Relaxed structures: P4/nmm TaMoN(001) on Fm-3m Ir(100)

4 cells of TaMoN(001) on 5 of Ir(100), with [010] along [01-3]; the film is strained by −1.4% and −1.4% in the plane and +1.0% along its normal. The learned potential PET-MAD placed the film on the substrate, for up to three pairs of terminations. DFT then relaxed up to 6 Å on each side of the interface, with the rest of the substrate held and the rest of the film rigid, and the same atoms of each slab alone.

The interface (35 Ir, 16 Mo, 16 N and 16 Ta atoms), relaxed in r2SCAN+rVV10:
83
Lattice="2.71 5.4201 0 -5.4201 2.71 0 0 0 40.96" pbc="T T F"
Ir -2.705 2.704 6.659
Ir 0.005 2.704 6.659
Ir -2.705 5.414 6.659
Ir 0.005 5.414 6.659
Ir -2.705 8.124 6.659
Ir -1.352 1.351 8.483
Ir -4.062 4.062 8.483
Ir -1.352 4.062 8.483
Ir 1.358 4.062 8.483
Ir -1.352 6.772 8.483
Ir -2.709 2.709 10.411
Ir 0.001 2.709 10.411
Ir -2.709 5.419 10.411
Ir 0.001 5.419 10.411
Ir -2.709 8.129 10.411
Ir -1.355 1.355 12.342
Ir -4.065 4.065 12.342
Ir -1.355 4.065 12.342
Ir 1.355 4.065 12.342
Ir -1.355 6.775 12.342
Ir -0.002 0.003 14.255
Ir -2.707 2.712 14.254
Ir 0 2.71 14.284
Ir -2.713 5.418 14.255
Ir 0.003 5.417 14.254
Ir -1.378 1.353 16.188
Ir -4.063 4.043 16.188
Ir -1.357 4.088 16.188
Ir 1.378 4.067 16.188
Ir -1.355 6.775 16.174
Ir 0 2.71 17.996
Ir -2.731 2.742 18.061
Ir -2.689 5.389 18.061
Ir 0.032 5.441 18.061
Ir 2.679 5.399 18.06
Ta -1.356 6.779 20.157
Ta -2.71 4.07 20.597
Ta 1.356 5.425 20.597
N -2.038 2.015 20.674
Ta 0 2.715 20.697
N -4.72 3.387 20.675
N -0.7 4.753 20.674
N -3.382 6.125 20.675
Mo -2.053 2.032 22.754
Mo -4.737 3.373 22.754
Mo -0.684 4.769 22.754
Mo -3.367 6.109 22.754
Mo -0.001 2.716 24.236
Mo -2.71 4.071 24.252
Mo 1.354 5.426 24.252
Mo -1.356 6.781 24.276
Ta -2.033 2.038 26.118
Ta -4.743 3.393 26.118
Ta -0.678 4.748 26.118
Ta -3.388 6.103 26.118
N -0.001 2.715 26.463
N -2.711 4.07 26.463
N 1.354 5.425 26.463
N -1.356 6.78 26.463
N -2.034 2.038 28.394
N -4.744 3.393 28.394
N -0.678 4.748 28.394
N -3.389 6.103 28.394
Ta -0.001 2.716 28.738
Ta -2.711 4.071 28.738
Ta 1.354 5.426 28.738
Ta -1.356 6.781 28.738
Mo -2.038 2.035 30.581
Mo -4.748 3.39 30.581
Mo -0.683 4.745 30.581
Mo -3.393 6.1 30.581
Mo -0.004 2.712 32.088
Mo -2.714 4.067 32.088
Mo 1.351 5.422 32.088
Mo -1.359 6.777 32.088
Ta -2.037 2.033 33.938
Ta -4.747 3.388 33.938
Ta -0.682 4.743 33.938
Ta -3.392 6.098 33.938
N -0.005 2.709 34.307
N -2.715 4.064 34.307
N 1.35 5.419 34.307
N -1.36 6.774 34.307

The strained slab of P4/nmm TaMoN(001) alone (16 Mo, 16 N and 16 Ta atoms), relaxed in r2SCAN+rVV10:
48
Lattice="2.71 5.4201 0 -5.4201 2.71 0 0 0 26.88" pbc="T T F"
N -2.032 2.046 6.511
N -4.742 3.401 6.511
N -0.677 4.756 6.511
N -3.387 6.111 6.511
Ta 0.001 2.724 6.908
Ta -2.709 4.079 6.907
Ta 1.356 5.434 6.907
Ta -1.354 6.789 6.908
Mo -2.032 2.046 8.73
Mo -4.742 3.401 8.73
Mo -0.677 4.756 8.73
Mo -3.387 6.111 8.73
Mo 0 2.724 10.28
Mo -2.71 4.079 10.28
Mo 1.355 5.434 10.28
Mo -1.355 6.789 10.28
Ta -2.032 2.046 12.13
Ta -4.742 3.401 12.13
Ta -0.677 4.756 12.13
Ta -3.387 6.111 12.13
N 0 2.723 12.475
N -2.71 4.078 12.475
N 1.355 5.433 12.475
N -1.355 6.788 12.475
N -2.032 2.046 14.406
N -4.742 3.401 14.406
N -0.677 4.756 14.406
N -3.387 6.111 14.406
Ta 0.001 2.724 14.75
Ta -2.709 4.079 14.75
Ta 1.356 5.434 14.75
Ta -1.354 6.789 14.75
Mo -2.037 2.043 16.593
Mo -4.747 3.398 16.593
Mo -0.682 4.753 16.593
Mo -3.392 6.108 16.593
Mo -0.003 2.72 18.1
Mo -2.713 4.075 18.1
Mo 1.352 5.43 18.1
Mo -1.358 6.785 18.1
Ta -2.036 2.041 19.95
Ta -4.746 3.396 19.95
Ta -0.681 4.751 19.95
Ta -3.391 6.106 19.95
N -0.004 2.717 20.319
N -2.714 4.072 20.319
N 1.351 5.427 20.319
N -1.359 6.782 20.319
